Relaxed structures: R-3 ZnPdF6(01-12) on R-3m CdCN2(01-12)

3 cells of ZnPdF6(01-12) on 4 of CdCN2(01-12), with [01-1-1] along [01-1-1]; the film is strained by −1.4% and −3.2% in the plane and +1.1% along its normal. The learned potential PET-MAD placed the film on the substrate, for up to three pairs of terminations. DFT then relaxed up to 6 Å on each side of the interface, with the rest of the substrate held and the rest of the film rigid, and the same atoms of each slab alone.

The strained slab of R-3 ZnPdF6(01-12) alone (108 F, 18 Pd and 18 Zn atoms), relaxed in r2SCAN+rVV10:
144
Lattice="0 5.2726 0 -14.1315 0 0 0 0 35.84" pbc="T T F"
F -10.392 4.342 7.08
F -5.681 4.342 7.08
F -0.971 4.342 7.08
F -11.921 0.966 8.155
F -7.211 0.966 8.155
F -2.501 0.966 8.155
F -12.67 3.613 8.184
F -7.959 3.613 8.184
F -3.249 3.613 8.184
Pd -11.127 4.595 8.771
Pd -6.416 4.596 8.771
Pd -1.706 4.596 8.77
Zn -13.383 1.986 8.977
Zn -8.673 1.986 8.977
Zn -3.962 1.986 8.977
F -9.577 0.301 9.34
F -4.866 0.3 9.34
F -0.156 0.301 9.34
F -10.354 2.935 9.353
F -5.644 2.935 9.353
F -0.933 2.936 9.353
F -11.874 4.872 10.569
F -7.163 4.873 10.569
F -2.453 4.873 10.569
F -12.665 2.227 10.779
F -7.955 2.226 10.779
F -3.245 2.227 10.779
F -10.312 1.515 11.863
F -5.601 1.515 11.863
F -0.891 1.515 11.863
F -9.515 4.109 11.899
F -4.804 4.109 11.899
F -0.094 4.109 11.899
Zn -11.148 5.082 12.436
Zn -6.438 5.082 12.436
Zn -1.727 5.083 12.436
Pd -13.483 2.452 12.499
Pd -8.772 2.452 12.498
Pd -4.062 2.452 12.499
F -12.752 0.787 13.061
F -8.041 0.787 13.061
F -3.331 0.787 13.061
F -11.94 3.388 13.103
F -7.229 3.388 13.103
F -2.518 3.388 13.103
F -9.521 2.666 14.24
F -4.81 2.666 14.24
F -0.1 2.666 14.24
F -10.386 0.034 14.356
F -5.676 0.034 14.356
F -0.965 0.034 14.356
F -11.881 1.928 15.522
F -7.171 1.928 15.522
F -2.46 1.928 15.522
F -12.684 4.608 15.496
F -7.974 4.608 15.496
F -3.263 4.608 15.496
Pd -11.132 0.269 16.107
Pd -6.421 0.269 16.107
Pd -1.711 0.269 16.107
Zn -13.49 2.904 16.112
Zn -8.779 2.904 16.112
Zn -4.069 2.904 16.112
F -9.584 1.205 16.728
F -4.874 1.205 16.728
F -0.163 1.205 16.728
F -10.396 3.877 16.686
F -5.686 3.877 16.686
F -0.975 3.877 16.686
F -11.876 0.483 17.866
F -7.165 0.483 17.866
F -2.455 0.483 17.866
F -12.741 3.125 17.981
F -8.031 3.125 17.981
F -3.32 3.125 17.981
F -10.329 2.425 19.122
F -5.619 2.425 19.122
F -0.908 2.425 19.122
F -9.526 5.018 19.147
F -4.815 5.018 19.147
F -0.105 5.018 19.147
Zn -11.134 0.722 19.738
Zn -6.424 0.722 19.738
Zn -1.713 0.722 19.738
Pd -13.487 3.36 19.732
Pd -8.777 3.36 19.732
Pd -4.066 3.36 19.732
F -12.752 1.695 20.311
F -8.041 1.695 20.311
F -3.331 1.695 20.311
F -11.94 4.296 20.353
F -7.229 4.296 20.353
F -2.518 4.296 20.353
F -9.521 3.574 21.491
F -4.81 3.574 21.491
F -0.1 3.574 21.491
F -10.386 0.943 21.606
F -5.676 0.943 21.606
F -0.965 0.943 21.606
F -12.684 0.243 22.747
F -7.974 0.243 22.747
F -3.263 0.243 22.747
F -11.881 2.836 22.772
F -7.171 2.836 22.772
F -2.46 2.836 22.772
Pd -11.139 1.178 23.348
Pd -6.429 1.178 23.348
Pd -1.718 1.178 23.348
Zn -13.473 3.82 23.407
Zn -8.763 3.82 23.407
Zn -4.052 3.82 23.407
F -9.6 2.12 23.99
F -4.89 2.12 23.99
F -0.179 2.12 23.99
F -10.396 4.793 23.957
F -5.685 4.793 23.957
F -0.975 4.793 23.957
F -11.959 1.415 25.067
F -7.248 1.415 25.067
F -2.538 1.415 25.067
F -12.737 4.043 25.283
F -8.027 4.043 25.283
F -3.317 4.043 25.283
F -9.561 0.699 26.49
F -4.85 0.699 26.49
F -0.14 0.699 26.49
F -10.332 3.327 26.494
F -5.621 3.327 26.494
F -0.911 3.327 26.494
Zn -11.245 1.641 26.873
Zn -6.534 1.641 26.873
Zn -1.824 1.641 26.873
Pd -13.504 4.309 27.08
Pd -8.793 4.309 27.08
Pd -4.083 4.309 27.08
F -11.971 0.029 27.681
F -7.26 0.029 27.681
F -2.55 0.029 27.681
F -12.708 2.662 27.691
F -7.997 2.662 27.691
F -3.287 2.662 27.691
F -9.54 4.541 28.769
F -4.83 4.541 28.769
F -0.119 4.541 28.769
